Relaxed structures from a DFT study of these cases:
- bulk wurtzite ZnO; stress-free
- bulk fcc Ir; stress-free
- a shorted capacitor of wurtzite ZnO (0001) between Ir(111) electrodes; 8 cation planes thick, fcc Ir strained to fit the film, abrupt single-domain model

They can include metastable forms, forms that only their symmetry keeps from distorting, and reference structures, such as a clean host or a free molecule. Many lattices were held, and may come from another functional. Learned potentials proposed many of the starting structures, and made any amorphous part.

A periodic stack of film and electrode (20 Ir, 24 O and 24 Zn atoms), relaxed in r2SCAN+rVV10 with its third lattice vector free:
68
Lattice="0 5.5898 0 -4.8409 2.7949 0 -1.5899 0.9142 32.0621" pbc="T T T"
Zn -4.827 2.806 0.096
Zn -3.211 5.601 0.082
O -1.606 2.807 1.782
O -4.834 2.808 2.036
O -3.219 5.603 2.026
Zn -1.608 0.994 2.593
Zn -3.176 3.716 2.59
Zn -4.875 6.509 2.59
O -1.605 0.967 4.553
O -3.202 3.734 4.551
O -4.848 6.528 4.551
Zn -4.831 2.812 5.178
Zn -1.604 2.813 5.24
Zn -3.218 5.607 5.18
O -4.836 2.808 7.146
O -3.225 5.602 7.147
O -1.61 2.809 7.189
Zn -1.611 0.935 7.802
Zn -3.232 3.745 7.808
Zn -4.829 6.54 7.807
O -1.612 0.934 9.762
O -3.228 3.734 9.771
O -4.837 6.528 9.77
Zn -4.841 2.802 10.416
Zn -1.612 2.796 10.408
Zn -3.222 5.598 10.417
O -1.626 2.785 12.371
O -3.232 5.591 12.378
O -4.859 8.386 12.378
Zn -3.239 3.724 13.01
Zn -4.855 6.518 13.008
Zn -1.627 6.521 13.048
O -3.233 3.712 14.968
O -4.847 6.508 14.966
O -1.62 6.509 15.017
Zn -1.619 2.806 15.634
Zn -3.253 5.566 15.63
Zn -4.829 8.359 15.63
O -1.61 2.802 17.591
O -3.254 5.546 17.587
O -4.808 8.34 17.588
Zn -1.611 6.493 18.137
Zn -3.223 3.7 18.387
Zn -4.835 6.494 18.392
Ir -1.582 3.715 20.662
Ir -4.019 5.09 20.66
Ir -1.585 6.493 20.705
Ir -3.996 7.885 20.657
Ir -3.206 3.699 22.821
Ir -5.621 5.101 22.816
Ir -3.213 6.498 22.82
Ir -5.623 7.885 22.82
Ir -2.387 2.301 25.001
Ir -4.818 3.693 24.999
Ir -2.395 5.103 24.997
Ir -4.816 6.488 25.01
Ir -1.579 0.909 27.215
Ir -1.555 3.647 27.194
Ir -3.957 5.142 27.191
Ir -4.061 7.899 27.187
Ir -3.197 3.695 29.219
Ir -5.505 5.049 29.352
Ir -3.203 6.618 29.352
Ir -5.721 7.833 29.354
O -4.927 4.716 31.426
O -3.185 7.309 31.422
O -6.3 7.517 31.426
Zn -3.19 3.723 31.845
